Relaxed point defects in GaSe2 (P-1)

Each is one defect in a periodic cell, named by the atoms that it adds and removes. Nearby atoms may have rearranged, and its site needn't be the most stable one. Unless it was free, the lattice is the bulk crystal's, which may come from another functional.

Ga in place of one Se atom (Ga17Se31, charge +3), loosely relaxed in r2SCAN+rVV10:
48
Lattice="-3.8043 6.7327 -7.5025 -8.5659 -2.0747 7.5798 -2.5303 8.6986 7.7775" pbc="T T T"
Se -5.628 7.36 -4.588
Se -2.981 4.634 -2.833
Ga -5.745 8.394 -2.343
Se -0.963 1.641 -0.784
Se -5.484 6.721 -0.648
Se -9.5 6.552 -0.533
Se -6.375 11.759 -0.518
Se -8.16 3.004 0.56
Se -4.03 3.318 0.712
Se -8.64 8.353 0.796
Se -4.81 8.507 0.782
Se -5.887 13.665 0.773
Ga -7.727 1.75 2.501
Ga -4.415 6.966 2.552
Ga -3.859 1.836 2.667
Ga -8.436 6.954 2.674
Ga -5.46 12.33 2.682
Se -5.763 0.316 2.814
Se -6.36 5.48 2.833
Se -2.413 5.55 2.779
Ga -9.221 12.136 2.768
Se -10.963 10.389 2.853
Se -7.249 10.681 2.916
Ga -12.422 7.418 3.017
Se -10.309 5.507 3.069
Se -7.817 2.704 4.78
Se -4.374 7.998 4.811
Se -4.059 2.94 4.856
Ga -9.616 1.052 4.952
Se -8.198 7.975 4.963
Ga -5.839 1.249 5.134
Ga -2.512 6.442 5.085
Ga -6.29 6.502 5.063
Se -9.331 13 5.074
Ga -11.017 11.217 5.173
Ga -7.278 11.672 5.185
Ga -10.097 6.359 5.378
Ga -12.238 7.435 6.212
Se -8.999 4.924 7.031
Se -5.903 5.129 7.021
Se -10.716 9.703 6.979
Se -6.991 10.232 7.072
Se -9.9 1.408 8.082
Se -5.578 6.933 8.441
Se -9.12 6.697 8.554
Ga -9.131 5.123 10.288
Se -12.065 8.793 10.43
Se -9.205 5.925 12.631

Ga in place of one Se atom (Ga17Se31, charge +5), loosely relaxed in r2SCAN+rVV10:
48
Lattice="-3.8043 6.7327 -7.5025 -8.5659 -2.0747 7.5798 -2.5303 8.6986 7.7775" pbc="T T T"
Se -5.713 6.855 -5.001
Se -2.912 4.615 -2.814
Ga -5.422 8.172 -2.794
Se -4.316 6.925 -0.986
Se -6.047 11.673 -0.593
Se -9.525 6.398 -0.52
Se -4.977 8.567 0.578
Se -7.721 3.287 0.806
Se -3.845 3.295 0.798
Se -9.589 8.325 0.808
Ga -4.595 7.161 2.548
Ga -3.787 1.651 2.561
Ga -7.619 1.789 2.598
Se -6.666 5.761 2.629
Se -2.628 5.679 2.716
Ga -8.773 7.153 2.73
Ga -9.279 11.985 2.73
Ga -5.417 12.326 2.683
Se -5.739 0.223 2.795
Ga -12.652 6.718 2.856
Se -7.217 10.665 2.917
Se -11.14 10.343 3.056
Se -10.541 5.526 3.257
Se -3.758 2.613 4.871
Se -7.622 2.665 4.894
Se -4.573 7.951 4.903
Ga -9.502 1.093 5.026
Ga -6.602 6.562 4.962
Se -8.499 8.068 5
Se -9.284 13.033 4.987
Ga -5.68 1.098 5.109
Ga -2.621 6.444 5.062
Ga -7.237 11.656 5.211
Ga -11.079 11.421 5.29
Ga -10.556 6.535 5.542
Se -6.457 4.965 6.818
Ga -12.194 8.248 6.753
Se -9.294 -0.441 6.863
Se -9.177 4.977 7.041
Se -6.658 10.257 7.072
Se -10.435 10.06 7.153
Se -9.156 1.309 8.327
Se -5.826 6.65 8.295
Se -14.05 11.522 8.28
Se -9.258 6.724 8.555
Ga -9.253 5.147 10.326
Se -11.977 8.827 10.537
Se -9.336 6.01 12.625

Ga in place of one Se atom (Ga17Se31, charge -1), loosely relaxed in r2SCAN+rVV10:
48
Lattice="-3.8043 6.7327 -7.5025 -8.5659 -2.0747 7.5798 -2.5303 8.6986 7.7775" pbc="T T T"
Se -5.57 7.107 -4.619
Se -2.906 4.579 -2.69
Ga -5.559 8.071 -2.38
Se -5.57 6.629 -0.536
Se -6.258 11.936 -0.415
Se -10.114 7.174 -0.212
Se -7.587 3.112 0.619
Se -3.669 3.228 0.795
Se -4.735 8.422 0.83
Se -8.364 8.462 0.923
Ga -12.35 6.922 2.436
Ga -7.615 1.722 2.483
Ga -4.552 6.989 2.647
Ga -3.737 1.789 2.666
Ga -8.37 6.903 2.651
Ga -9.21 12.107 2.78
Ga -5.38 12.394 2.768
Se -5.647 0.268 2.929
Se -10.226 5.353 2.903
Se -6.388 5.393 2.884
Se -2.512 5.585 2.918
Se -11.022 10.439 2.965
Se -7.177 10.731 3.055
Se -7.797 2.796 4.669
Se -3.818 2.803 4.933
Se -4.619 7.974 4.896
Ga -9.489 0.992 5.03
Se -8.419 7.856 4.968
Ga -10.386 6.331 5.142
Se -12.401 7.7 5.055
Se -9.319 13.011 5.097
Ga -5.82 1.411 5.171
Ga -6.467 6.361 5.178
Ga -2.605 6.574 5.205
Ga -11.138 11.343 5.26
Ga -7.263 11.643 5.353
Se -9.145 -0.531 6.685
Se -10.224 4.887 6.984
Se -6.346 4.973 7.054
Se -10.931 9.949 7.102
Se -6.997 10.166 7.144
Ga -8.765 1.783 7.946
Se -9.454 6.624 8.443
Se -5.573 6.788 8.433
Se -14.055 11.722 8.488
Ga -9.239 5.14 10.227
Se -11.994 8.823 10.44
Se -9.301 6.081 12.529

Ga in place of one Se atom (Ga17Se31, charge -3), relaxed in r2SCAN+rVV10:
48
Lattice="-3.8043 6.7327 -7.5025 -8.5659 -2.0747 7.5798 -2.5303 8.6986 7.7775" pbc="T T T"
Se -5.546 7.432 -4.552
Se -3.007 4.547 -2.715
Ga -5.646 8.492 -2.211
Se -9.371 6.565 -0.71
Se -5.527 6.684 -0.643
Se -6.34 11.969 -0.38
Se -3.88 3.3 0.685
Se -7.768 3.686 0.696
Se -8.464 8.198 0.791
Se -4.577 8.362 0.781
Ga -7.736 1.949 2.276
Ga -3.776 1.957 2.616
Se -5.76 0.44 2.691
Ga -8.404 6.737 2.651
Ga -4.44 6.991 2.651
Ga -12.223 7.153 2.727
Se -10.964 10.283 2.732
Ga -5.486 12.39 2.75
Ga -9.359 12.025 2.797
Se -10.347 5.324 2.856
Se -6.285 5.425 3.015
Se -2.446 5.539 3.009
Se -7.229 10.69 2.965
Se -7.846 2.762 4.694
Ga -9.553 1.034 4.945
Se -4.064 2.956 4.863
Se -8.373 7.81 4.878
Se -4.451 8.089 4.9
Ga -5.857 1.337 5.01
Ga -12.252 7.835 5.112
Se -9.356 12.971 5.067
Ga -6.361 6.528 5.219
Ga -2.528 6.588 5.232
Ga -10.426 6.212 5.338
Ga -7.353 11.598 5.267
Ga -11.067 11.58 6.327
Se -11.147 9.292 6.646
Se -9.347 -0.408 6.756
Se -9.894 4.686 7.129
Se -6.265 5.166 7.107
Se -7.268 10.185 7.131
Se -8.555 1.438 8.075
Se -14.081 11.76 8.503
Se -9.415 6.511 8.605
Se -5.52 6.904 8.584
Ga -9.03 4.985 10.359
Se -12.02 8.918 10.378
Se -9.168 6.011 12.646

Se in place of one Ga atom (Ga15Se33, charge +1), loosely relaxed in r2SCAN+rVV10:
48
Lattice="-3.8043 6.7327 -7.5025 -8.5659 -2.0747 7.5798 -2.5303 8.6986 7.7775" pbc="T T T"
Se -5.677 7.1 -4.487
Se -3.091 4.706 -2.806
Ga -5.426 8.237 -2.321
Se -0.987 1.727 -1.041
Se -9.394 6.497 -0.512
Se -5.028 6.753 -0.51
Se -6.486 11.855 -0.466
Se -7.954 3.259 0.641
Se -3.972 3.293 0.795
Se -6.262 13.836 0.824
Se -8.506 8.264 0.855
Se -4.459 8.596 0.885
Se -12.128 6.308 2.066
Ga -7.618 1.906 2.494
Ga -3.753 1.879 2.662
Ga -8.296 6.837 2.697
Ga -4.441 7.116 2.673
Ga -5.59 12.503 2.668
Se -5.727 0.348 2.822
Ga -9.343 12.054 2.83
Se -6.221 5.481 2.913
Se -2.49 5.588 2.874
Se -11.091 10.359 2.98
Se -7.291 10.731 2.951
Se -9.829 5.064 3.188
Se -7.667 2.728 4.834
Ga -9.622 1.226 4.858
Se -3.8 2.782 4.965
Se -8.331 7.955 4.958
Se -4.489 8.067 4.963
Ga -6.375 6.523 5.122
Se -9.409 13.025 5.073
Ga -5.724 1.201 5.154
Ga -10.245 6.352 5.192
Ga -2.577 6.525 5.154
Se -12.181 7.761 5.316
Ga -11.154 11.3 5.3
Ga -7.339 11.665 5.283
Se -9.489 4.929 7.044
Se -6.167 5.045 7.011
Se -7.277 10.233 7.14
Se -11.2 9.957 7.194
Se -9.006 1.251 8.188
Se -5.977 6.808 8.49
Se -9.336 6.68 8.557
Ga -9.224 5.116 10.339
Se -12.124 9.047 10.349
Se -9.319 6.07 12.604

Se in place of one Ga atom (Ga15Se33, charge -1), loosely relaxed in r2SCAN+rVV10:
48
Lattice="-3.8043 6.7327 -7.5025 -8.5659 -2.0747 7.5798 -2.5303 8.6986 7.7775" pbc="T T T"
Se -5.701 7.038 -4.6
Se -2.994 4.593 -2.752
Ga -5.571 8.095 -2.44
Se -0.939 1.702 -0.722
Se -9.176 6.478 -0.627
Se -5.446 6.679 -0.551
Se -6.347 11.935 -0.427
Se -7.755 3.162 0.724
Se -3.89 3.281 0.78
Se -8.44 8.269 0.791
Se -4.667 8.46 0.841
Se -5.604 13.807 0.891
Ga -7.634 1.702 2.53
Se -11.839 7.35 2.485
Ga -3.704 1.79 2.591
Ga -8.386 6.848 2.669
Ga -4.569 7.043 2.671
Ga -5.483 12.38 2.723
Se -5.679 0.253 2.772
Ga -9.303 12.27 2.821
Se -10.224 5.288 2.918
Se -2.532 5.634 2.924
Se -6.382 5.41 2.951
Se -11.104 10.606 2.992
Se -7.323 10.76 2.975
Se -7.696 2.618 4.824
Se -3.829 2.828 4.858
Se -8.49 7.851 4.932
Se -4.651 8.018 4.95
Ga -9.592 1.033 4.995
Ga -5.649 1.205 5.05
Ga -10.428 6.273 5.211
Ga -6.506 6.404 5.226
Ga -2.655 6.582 5.208
Se -9.361 13.055 5.156
Ga -11.197 11.415 5.316
Ga -7.352 11.639 5.299
Se -12.365 7.692 5.363
Se -10.111 4.785 7.013
Se -6.334 5.043 7.108
Se -7.157 10.198 7.124
Se -11.091 10.006 7.171
Se -8.113 1.282 7.858
Se -9.446 6.636 8.389
Se -5.595 6.912 8.451
Ga -9.316 5.26 10.265
Se -12.07 8.821 10.483
Se -9.398 6.154 12.58

Se in place of one Ga atom (Ga15Se33, charge -3), loosely relaxed in r2SCAN+rVV10:
48
Lattice="-3.8043 6.7327 -7.5025 -8.5659 -2.0747 7.5798 -2.5303 8.6986 7.7775" pbc="T T T"
Se -5.677 7.112 -4.625
Se -3.071 4.512 -2.666
Ga -5.493 8.223 -2.492
Se -9.137 6.541 -0.683
Se -5.332 6.764 -0.628
Se -6.364 11.986 -0.396
Se -7.807 3.193 0.667
Se -3.961 3.234 0.697
Se -8.245 8.269 0.716
Se -4.56 8.515 0.807
Se -5.632 13.87 0.935
Se -11.338 6.632 2.052
Ga -7.623 1.849 2.551
Ga -3.707 1.817 2.562
Ga -9.024 6.994 2.574
Ga -4.609 7.066 2.637
Ga -9.319 12.139 2.743
Se -5.711 0.333 2.773
Ga -5.486 12.445 2.771
Se -6.408 5.519 2.869
Se -7.282 10.725 2.912
Se -2.542 5.66 2.956
Se -11.118 10.464 2.967
Se -9.812 4.765 3.469
Se -3.787 2.899 4.8
Se -7.648 2.682 4.872
Se -8.607 7.895 4.905
Se -4.658 8.091 4.926
Ga -9.539 1.081 5.029
Ga -5.632 1.287 5.069
Ga -6.595 6.494 5.067
Se -9.37 12.958 5.077
Ga -2.708 6.615 5.22
Ga -10.434 6.18 5.31
Se -12.268 7.74 5.284
Ga -11.184 11.306 5.306
Ga -7.364 11.516 5.262
Se -9.394 -0.297 6.873
Se -6.367 5.128 6.977
Se -7.266 10.104 7.113
Se -10.076 4.839 7.229
Se -11.145 9.936 7.188
Se -8.661 1.549 8.172
Se -5.611 6.888 8.445
Se -9.399 6.696 8.568
Ga -9.296 5.217 10.347
Se -12.047 8.932 10.483
Se -9.345 6.104 12.65

Se in place of one Ga atom (Ga15Se33, charge -2, atomic moments summing to 0.6 μB), loosely relaxed in r2SCAN+rVV10:
48
Lattice="-3.8043 6.7327 -7.5025 -8.5659 -2.0747 7.5798 -2.5303 8.6986 7.7775" pbc="T T T"
Se -5.61 7.056 -4.624
Se -2.927 4.525 -2.67
Se -6.781 4.432 -2.563
Ga -5.505 8.099 -2.448
Se -0.853 1.52 -0.848
Se -5.527 6.668 -0.558
Se -9.41 6.523 -0.548
Se -6.295 11.996 -0.393
Se -7.684 3.171 0.691
Se -3.837 3.211 0.745
Se -8.56 8.224 0.903
Se -4.719 8.427 0.853
Ga -7.597 1.719 2.504
Se -12.285 7.793 2.472
Ga -3.669 1.75 2.587
Ga -8.479 6.697 2.691
Ga -4.564 6.981 2.654
Se -5.65 0.239 2.789
Ga -9.26 12.431 2.84
Ga -5.443 12.446 2.757
Se -6.353 5.35 2.949
Se -2.496 5.623 2.939
Se -10.107 5.017 3.048
Se -10.984 10.699 2.984
Se -7.315 10.851 2.966
Se -7.686 2.584 4.793
Ga -9.539 0.919 4.938
Se -3.795 2.803 4.851
Se -8.492 7.787 4.929
Se -4.656 7.994 4.907
Ga -5.642 1.208 5.079
Ga -10.423 6.142 5.161
Ga -6.514 6.371 5.201
Ga -2.635 6.6 5.21
Ga -11.141 11.476 5.308
Ga -7.336 11.643 5.309
Se -12.286 7.638 5.415
Se -10.101 4.758 7.069
Se -6.292 5.061 7.123
Se -11.062 10.032 7.138
Se -7.185 10.154 7.099
Se -8.598 1.469 7.793
Se -9.471 6.64 8.409
Se -5.555 6.977 8.395
Se -14.115 11.808 8.508
Ga -9.273 5.243 10.262
Se -12.051 8.846 10.38
Se -9.372 6.165 12.565
